Relaxed structures: GaSb/In0.125Ga0.875Sb on In0.125Ga0.875Sb(110)

Each layer is strained to the substrate's lattice, and an alloy is one quasirandom cell.

A superlattice of the two layers (Ga60In4Sb64), relaxed in r2SCAN:
128
Lattice="8.713 0 0 0 12.322 0 0 0 34.6479" pbc="T T T"
Sb 6.534 4.629 1.051
Ga 4.375 6.192 1.078
Ga 8.695 6.191 1.07
Sb 6.535 10.749 1.083
Sb 2.177 10.782 1.053
Ga 4.374 12.289 1.072
Ga 8.695 12.287 1.094
Sb 2.179 4.711 1.168
Sb 0 1.553 3.217
Sb 4.356 1.55 3.208
Ga 6.534 3.083 3.211
Sb 4.364 7.722 3.238
Sb 8.706 7.721 3.233
Ga 2.178 9.242 3.217
Ga 2.179 3.085 3.252
Ga 6.534 9.241 3.252
Ga 0.002 0.01 5.372
Ga 4.354 0.01 5.372
Sb 2.179 4.627 5.403
Sb 6.534 4.63 5.369
Ga 0.002 6.158 5.377
Ga 4.355 6.158 5.377
Sb 2.178 10.797 5.369
Sb 6.535 10.808 5.385
Sb 0.001 1.558 7.521
Sb 4.355 1.554 7.532
Ga 2.179 3.084 7.55
Ga 6.534 3.085 7.525
Sb 4.357 7.713 7.526
Sb 8.712 7.712 7.529
Ga 2.179 9.243 7.523
Ga 6.534 9.245 7.529
Ga 0 0 9.659
Ga 4.357 0.001 9.684
Sb 2.179 4.638 9.693
Sb 6.534 4.634 9.681
Ga 4.357 6.168 9.682
Ga 8.712 6.166 9.688
Sb 2.177 10.794 9.677
Sb 6.536 10.795 9.68
Sb 0 1.545 11.806
Sb 4.356 1.548 11.841
Ga 2.177 3.077 11.833
Ga 6.536 3.077 11.832
Sb -0.001 7.719 11.841
Sb 4.357 7.73 11.825
Ga 2.176 9.253 11.837
Ga 6.537 9.252 11.837
Ga 0 0.002 13.958
Ga 4.357 -0.001 14
Sb 2.186 4.646 13.966
Sb 6.527 4.643 13.975
Ga -0.001 6.165 13.993
Ga 4.357 6.165 13.958
Sb 2.178 10.79 14.003
Sb 6.535 10.791 13.998
Sb 0.001 1.63 16.037
Ga 2.197 3.107 16.114
Ga 6.516 3.109 16.134
Sb 4.357 7.669 16.131
Ga 2.195 9.21 16.142
Ga 6.517 9.212 16.134
Sb 4.356 1.548 16.157
Sb 8.711 7.702 16.16
In 0.002 0.007 18.299
Ga 4.353 0.001 18.321
Sb 2.177 4.616 18.29
Sb 6.535 4.618 18.325
Ga 4.354 6.148 18.313
Ga 0 6.152 18.32
Sb 2.264 10.708 18.323
Sb 6.448 10.719 18.305
Sb 4.356 1.535 20.498
Ga 2.195 3.099 20.465
Ga 6.517 3.096 20.509
Sb 4.363 7.686 20.482
Sb 8.705 7.711 20.472
Ga 2.193 9.214 20.508
Ga 6.519 9.214 20.472
Sb 0 1.613 20.574
Sb 2.186 4.719 22.546
Ga 4.372 6.181 22.642
Ga 8.69 6.184 22.641
Sb 6.533 10.736 22.638
Ga 4.372 12.281 22.645
Ga 8.694 12.285 22.642
Sb 6.518 4.637 22.668
Sb 2.177 10.77 22.668
Sb 4.442 1.446 24.838
Sb 8.622 1.525 24.758
In 2.197 3.092 24.803
Ga 6.513 3.089 24.827
Sb 0.001 7.691 24.838
Sb 4.355 7.669 24.828
Ga 2.192 9.209 24.828
Ga 6.521 9.203 24.821
Sb 6.535 4.609 27.018
Ga 4.372 6.168 27.033
Ga 8.696 6.172 27.027
Sb 2.266 10.695 27.022
Sb 6.455 10.672 27.029
Ga 4.375 12.284 27.034
Sb 2.177 4.683 27.093
In 8.704 12.3 27.064
Sb 4.359 1.537 29.19
Ga 2.202 3.109 29.218
Ga 6.517 3.102 29.216
Sb 4.371 7.679 29.218
Sb 8.702 7.711 29.189
Ga 2.197 9.205 29.212
Ga 6.52 9.203 29.211
Sb 0.004 1.625 29.316
Sb 2.186 4.707 31.314
Sb 6.537 10.757 31.348
Ga 4.373 12.293 31.344
Sb 6.527 4.629 31.386
Ga 4.374 6.181 31.389
Ga 8.696 6.179 31.352
Sb 2.18 10.78 31.359
Ga 8.7 12.297 31.388
Sb 4.444 1.458 33.534
Ga 6.536 3.071 33.542
Sb 0.001 7.707 33.531
Sb 4.357 7.719 33.549
Ga 2.176 9.245 33.533
Ga 6.538 9.243 33.539
Sb 8.625 1.456 33.571
In 2.177 3.071 33.565
